Relaxed structures: Pm-3m ScAl3(111) on Cmc21 Ge2ON2(100)

2 cells of ScAl3(111) on 2 of Ge2ON2(100), with [10-1] along [010]; the film is strained by +2.3% and −0.4% in the plane and −0.2% along its normal. The learned potential PET-MAD placed the film on the substrate, for up to three pairs of terminations. DFT then relaxed up to 6 Å on each side of the interface, with the rest of the substrate held and the rest of the film rigid, and the same atoms of each slab alone.

The strained slab of Pm-3m ScAl3(111) alone (30 Al and 10 Sc atoms), relaxed in r2SCAN+rVV10:
40
Lattice="0 5.7468 0 -10.2182 0 0 0 0 23.04" pbc="T T F"
Al -4.86 1.17 6.73
Al -7.347 2.588 6.697
Al -2.238 2.625 6.697
Al -9.969 4.043 6.73
Al -7.347 5.499 6.697
Al -2.238 5.461 6.697
Sc -9.918 1.17 6.859
Sc -4.809 4.043 6.86
Al -8.2 1.169 9.15
Al -5.686 2.589 9.142
Al -0.577 2.622 9.142
Al -3.091 4.043 9.15
Al -5.686 5.496 9.143
Al -0.577 5.462 9.141
Sc -3.119 1.17 9.188
Sc -8.228 4.043 9.188
Sc -6.531 1.169 11.519
Al -1.419 1.168 11.515
Al -9.084 2.609 11.522
Al -3.977 2.608 11.518
Al -6.528 4.041 11.515
Sc -1.422 4.042 11.519
Al -9.086 5.481 11.518
Al -3.975 5.482 11.522
Sc -9.938 1.168 13.831
Sc -4.829 4.041 13.831
Al -4.851 1.167 13.889
Al -7.379 2.6 13.891
Al -2.272 2.615 13.89
Al -9.96 4.04 13.889
Al -7.381 5.488 13.89
Al -2.27 5.473 13.891
Sc -3.149 1.171 16.2
Sc -8.258 4.044 16.2
Al -8.211 1.171 16.266
Al -5.718 2.589 16.279
Al -0.606 2.624 16.276
Al -3.102 4.045 16.266
Al -5.715 5.497 16.276
Al -0.609 5.462 16.279
